Relaxed structures from a DFT study of Ti(CH3NCH2) adsorbed on Si-terminated TiSi(210) (axes b < c < a)

They can include metastable forms and reference structures, such as a clean host or a free molecule. Learned potentials proposed many of the starting structures, and made any amorphous part.

A slab (C2H5NSi32Ti33), relaxed in rev-vdW-DF2 with the first 36 atoms held:
73
Lattice="10.9641 0 0 -4.5495 8.8918 0 0 0 27.5" pbc="T T F"
Si -0.157 1.901 6
Si 4.657 3.206 6
Si -2.432 6.347 6
Si 2.382 7.652 6
Ti 2.087 3.151 6.142
Ti 6.984 4.295 6.142
Ti -0.188 7.597 6.142
Ti 4.709 8.741 6.142
Ti 1.447 0.019 6.636
Ti 6.344 1.162 6.636
Ti -0.828 4.465 6.636
Ti 4.069 5.608 6.636
Si 3.774 1.107 6.778
Si 8.588 2.413 6.778
Si 1.499 5.553 6.778
Si 6.313 6.859 6.778
Si 8.401 0.67 8.426
Si 2.251 1.975 8.426
Si 6.126 5.116 8.426
Si -0.024 6.421 8.426
Ti -0.319 1.92 8.568
Ti 4.578 3.064 8.568
Ti -2.594 6.366 8.568
Ti 2.303 7.51 8.568
Ti 7.73 3.234 9.062
Ti 1.663 4.377 9.062
Ti 5.455 7.68 9.062
Ti -0.612 8.823 9.062
Si 6.182 1.181 9.204
Si -0.907 4.322 9.204
Si 3.907 5.627 9.204
Si -3.182 8.768 9.204
Si -0.155 0.744 10.852
Si 3.72 3.885 10.852
Si -2.43 5.19 10.852
Si 1.445 8.331 10.852
Ti 8.237 0.666 11.041
Ti 2.174 1.824 11.044
Ti 5.954 5.173 10.988
Ti -0.104 6.265 11.041
Ti 5.311 1.978 11.508
Ti -0.736 3.139 11.52
Ti 3.052 6.451 11.512
Ti -3.027 7.592 11.5
Si 7.651 3.1 11.57
Si 1.519 4.349 11.624
Si -0.761 8.787 11.628
Si 5.354 7.577 11.696
Si 6.107 3.915 13.173
Ti -0.214 0.661 13.36
Ti 3.567 3.93 13.376
Ti -2.56 5.063 13.382
Ti 1.311 8.374 13.361
Si 1.302 2.73 13.533
Si -0.975 7.168 13.515
Si 3.908 8.381 13.562
Ti 2.947 0.831 13.774
Ti 7.835 1.955 13.768
Ti 0.661 5.272 13.769
Ti 5.606 6.268 13.953
Si -3.2 7.676 14.145
Si -0.952 3.198 14.219
Si 2.927 6.306 14.181
Si 5.267 1.884 14.277
Ti 6.436 4.021 15.579
H 5.911 6.968 15.997
C 5.735 5.898 16.305
N 6.901 5.275 16.87
H 4.82 5.854 16.923
H -2.841 6.939 17.255
C 7.789 6.002 17.741
H -2.289 5.393 17.97
H 7.287 6.272 18.688

A slab (C2H5NSi32Ti33), relaxed in rev-vdW-DF2 with the first 36 atoms held:
73
Lattice="10.9641 0 0 -4.5495 8.8918 0 0 0 27.5" pbc="T T F"
Si -0.157 1.901 6
Si 4.657 3.206 6
Si -2.432 6.347 6
Si 2.382 7.652 6
Ti 2.087 3.151 6.142
Ti 6.984 4.295 6.142
Ti -0.188 7.597 6.142
Ti 4.709 8.741 6.142
Ti 1.447 0.019 6.636
Ti 6.344 1.162 6.636
Ti -0.828 4.465 6.636
Ti 4.069 5.608 6.636
Si 3.774 1.107 6.778
Si 8.588 2.413 6.778
Si 1.499 5.553 6.778
Si 6.313 6.859 6.778
Si 8.401 0.67 8.426
Si 2.251 1.975 8.426
Si 6.126 5.116 8.426
Si -0.024 6.421 8.426
Ti -0.319 1.92 8.568
Ti 4.578 3.064 8.568
Ti -2.594 6.366 8.568
Ti 2.303 7.51 8.568
Ti 7.73 3.234 9.062
Ti 1.663 4.377 9.062
Ti 5.455 7.68 9.062
Ti -0.612 8.823 9.062
Si 6.182 1.181 9.204
Si -0.907 4.322 9.204
Si 3.907 5.627 9.204
Si -3.182 8.768 9.204
Si -0.155 0.744 10.852
Si 3.72 3.885 10.852
Si -2.43 5.19 10.852
Si 1.445 8.331 10.852
Ti 8.229 0.725 10.996
Ti 2.17 1.82 11.04
Ti 5.965 5.107 11.039
Ti -0.101 6.271 11.046
Ti 5.328 2.001 11.505
Ti -0.749 3.149 11.498
Ti 3.037 6.427 11.514
Ti -3.014 7.583 11.52
Si 1.516 4.344 11.628
Si 5.375 7.548 11.564
Si -0.759 8.792 11.624
Si 7.636 3.124 11.706
Si 3.829 8.355 13.193
Ti -0.291 0.616 13.375
Ti 3.588 3.925 13.361
Ti -2.497 5.115 13.361
Ti 1.288 8.364 13.37
Si 1.294 2.727 13.515
Si -0.979 7.176 13.542
Si 6.19 3.918 13.562
Ti 5.567 6.375 13.74
Ti 2.921 0.823 13.765
Ti 0.684 5.287 13.773
Ti 7.907 1.82 14.039
Si -0.929 3.257 14.139
Si 5.19 1.854 14.157
Si -3.249 7.646 14.227
Si 3.01 6.327 14.3
Ti 4.368 8.425 15.554
N 8.135 1.318 16.115
H 6.094 0.862 16.505
H -0.808 1.923 16.491
C 9.403 1.191 16.789
C 7.092 0.682 16.918
H 2.659 8.438 16.94
H 9.327 1.064 17.88
H 7.149 0.993 17.973

A slab (C2H5NSi32Ti33), relaxed in rev-vdW-DF2 with the first 36 atoms held:
73
Lattice="10.9641 0 0 -4.5495 8.8918 0 0 0 27.5" pbc="T T F"
Si -0.157 1.901 6
Si 4.657 3.206 6
Si -2.432 6.347 6
Si 2.382 7.652 6
Ti 2.087 3.151 6.142
Ti 6.984 4.295 6.142
Ti -0.188 7.597 6.142
Ti 4.709 8.741 6.142
Ti 1.447 0.019 6.636
Ti 6.344 1.162 6.636
Ti -0.828 4.465 6.636
Ti 4.069 5.608 6.636
Si 3.774 1.107 6.778
Si 8.588 2.413 6.778
Si 1.499 5.553 6.778
Si 6.313 6.859 6.778
Si 8.401 0.67 8.426
Si 2.251 1.975 8.426
Si 6.126 5.116 8.426
Si -0.024 6.421 8.426
Ti -0.319 1.92 8.568
Ti 4.578 3.064 8.568
Ti -2.594 6.366 8.568
Ti 2.303 7.51 8.568
Ti 7.73 3.234 9.062
Ti 1.663 4.377 9.062
Ti 5.455 7.68 9.062
Ti -0.612 8.823 9.062
Si 6.182 1.181 9.204
Si -0.907 4.322 9.204
Si 3.907 5.627 9.204
Si -3.182 8.768 9.204
Si -0.155 0.744 10.852
Si 3.72 3.885 10.852
Si -2.43 5.19 10.852
Si 1.445 8.331 10.852
Ti 8.235 0.688 11.044
Ti 5.957 5.141 11.03
Ti -0.107 6.265 11.032
Ti 2.164 1.835 11.06
Ti 5.312 1.995 11.508
Ti -0.742 3.148 11.529
Ti 3.059 6.453 11.505
Ti -3.011 7.595 11.542
Si 7.617 3.117 11.609
Si 5.364 7.583 11.639
Si -0.753 8.811 11.619
Si 1.516 4.371 11.682
Ti -2.527 5.045 13.246
Ti 1.338 8.361 13.346
Ti -0.182 0.618 13.383
Ti 3.605 3.901 13.357
Si -0.945 7.151 13.429
Si 6.157 3.903 13.493
Si 3.929 8.377 13.529
Si 1.313 2.733 13.555
Ti 2.947 0.82 13.778
Ti 7.869 1.924 13.779
Ti 5.63 6.342 13.784
Ti 0.67 5.29 13.989
Si 5.244 1.825 14.2
Si -0.957 3.213 14.241
Si 3.035 6.284 14.157
Si -3.149 7.601 14.313
Ti -1.607 5.636 15.572
H 1.13 4.613 16.299
C 0.504 5.533 16.317
H 1.128 6.423 16.512
N -0.643 5.468 17.158
C -0.58 5.951 18.52
H -0.038 6.913 18.578
H -1.593 6.085 18.926
H -0.047 5.226 19.16

A slab (C2H5NSi32Ti33), relaxed in rev-vdW-DF2 with the first 36 atoms held:
73
Lattice="10.9641 0 0 -4.5495 8.8918 0 0 0 27.5" pbc="T T F"
Si -0.157 1.901 6
Si 4.657 3.206 6
Si -2.432 6.347 6
Si 2.382 7.652 6
Ti 2.087 3.151 6.142
Ti 6.984 4.295 6.142
Ti -0.188 7.597 6.142
Ti 4.709 8.741 6.142
Ti 1.447 0.019 6.636
Ti 6.344 1.162 6.636
Ti -0.828 4.465 6.636
Ti 4.069 5.608 6.636
Si 3.774 1.107 6.778
Si 8.588 2.413 6.778
Si 1.499 5.553 6.778
Si 6.313 6.859 6.778
Si 8.401 0.67 8.426
Si 2.251 1.975 8.426
Si 6.126 5.116 8.426
Si -0.024 6.421 8.426
Ti -0.319 1.92 8.568
Ti 4.578 3.064 8.568
Ti -2.594 6.366 8.568
Ti 2.303 7.51 8.568
Ti 7.73 3.234 9.062
Ti 1.663 4.377 9.062
Ti 5.455 7.68 9.062
Ti -0.612 8.823 9.062
Si 6.182 1.181 9.204
Si -0.907 4.322 9.204
Si 3.907 5.627 9.204
Si -3.182 8.768 9.204
Si -0.155 0.744 10.852
Si 3.72 3.885 10.852
Si -2.43 5.19 10.852
Si 1.445 8.331 10.852
Ti 8.227 0.692 11.039
Ti 2.151 1.847 11.041
Ti 5.959 5.137 11.048
Ti -0.081 6.249 10.997
Ti 5.321 2.012 11.52
Ti -0.741 3.144 11.503
Ti 3.051 6.441 11.508
Ti -3.033 7.598 11.512
Si 7.62 3.13 11.628
Si 5.35 7.577 11.633
Si -0.763 8.834 11.56
Si 1.518 4.361 11.698
Si -1.004 7.114 13.197
Ti -0.187 0.613 13.361
Ti 3.613 3.893 13.368
Ti -2.492 5.041 13.375
Ti 1.272 8.317 13.358
Si 3.909 8.353 13.515
Si 1.322 2.727 13.562
Si 6.178 3.9 13.554
Ti 2.937 0.777 13.735
Ti 7.859 1.89 13.769
Ti 5.622 6.352 13.777
Ti 0.606 5.322 14.011
Si 5.22 1.781 14.234
Si -0.939 3.112 14.162
Si 3.004 6.256 14.151
Si -3.123 7.621 14.287
Ti -0.486 7.508 15.536
N 0.138 5.649 16.086
H -1.916 5.078 16.177
C -1.192 5.791 16.582
H 2.135 5.885 16.762
C 1.115 6.192 17.02
H 1.159 7.338 16.985
H -1.282 5.916 17.674
H 0.874 5.934 18.063

A slab (C2H5NSi32Ti33), relaxed in rev-vdW-DF2 with the first 36 atoms held:
73
Lattice="10.9641 0 0 -4.5495 8.8918 0 0 0 27.5" pbc="T T F"
Si -0.157 1.901 6
Si 4.657 3.206 6
Si -2.432 6.347 6
Si 2.382 7.652 6
Ti 2.087 3.151 6.142
Ti 6.984 4.295 6.142
Ti -0.188 7.597 6.142
Ti 4.709 8.741 6.142
Ti 1.447 0.019 6.636
Ti 6.344 1.162 6.636
Ti -0.828 4.465 6.636
Ti 4.069 5.608 6.636
Si 3.774 1.107 6.778
Si 8.588 2.413 6.778
Si 1.499 5.553 6.778
Si 6.313 6.859 6.778
Si 8.401 0.67 8.426
Si 2.251 1.975 8.426
Si 6.126 5.116 8.426
Si -0.024 6.421 8.426
Ti -0.319 1.92 8.568
Ti 4.578 3.064 8.568
Ti -2.594 6.366 8.568
Ti 2.303 7.51 8.568
Ti 7.73 3.234 9.062
Ti 1.663 4.377 9.062
Ti 5.455 7.68 9.062
Ti -0.612 8.823 9.062
Si 6.182 1.181 9.204
Si -0.907 4.322 9.204
Si 3.907 5.627 9.204
Si -3.182 8.768 9.204
Si -0.155 0.744 10.852
Si 3.72 3.885 10.852
Si -2.43 5.19 10.852
Si 1.445 8.331 10.852
Ti 8.239 0.662 11.04
Ti 2.174 1.825 11.045
Ti 5.955 5.173 10.993
Ti -0.103 6.266 11.04
Ti 5.309 1.98 11.512
Ti -0.739 3.137 11.52
Ti 3.053 6.448 11.502
Ti -3.024 7.595 11.499
Si 7.649 3.101 11.565
Si 1.516 4.346 11.623
Si -0.759 8.789 11.628
Si 5.36 7.572 11.707
Si 6.101 3.912 13.184
Ti -0.22 0.67 13.36
Ti 3.562 3.921 13.374
Ti -2.566 5.06 13.38
Ti 1.312 8.372 13.362
Si 1.299 2.73 13.539
Si -0.981 7.172 13.514
Si 3.915 8.368 13.566
Ti 7.84 1.94 13.748
Ti 2.957 0.838 13.773
Ti 0.648 5.269 13.763
Ti 5.639 6.265 14.043
Si -3.201 7.705 14.141
Si -0.965 3.197 14.225
Si 2.917 6.298 14.152
Si 5.281 1.881 14.302
Ti 6.588 3.965 15.547
N 5.905 5.811 16.108
H -2.971 6.27 16.431
H 3.835 5.662 16.587
C 7.184 5.599 16.734
C 4.8 5.805 17.087
H 4.784 6.764 17.63
H 4.931 5.003 17.842
H 7.132 5.453 17.826
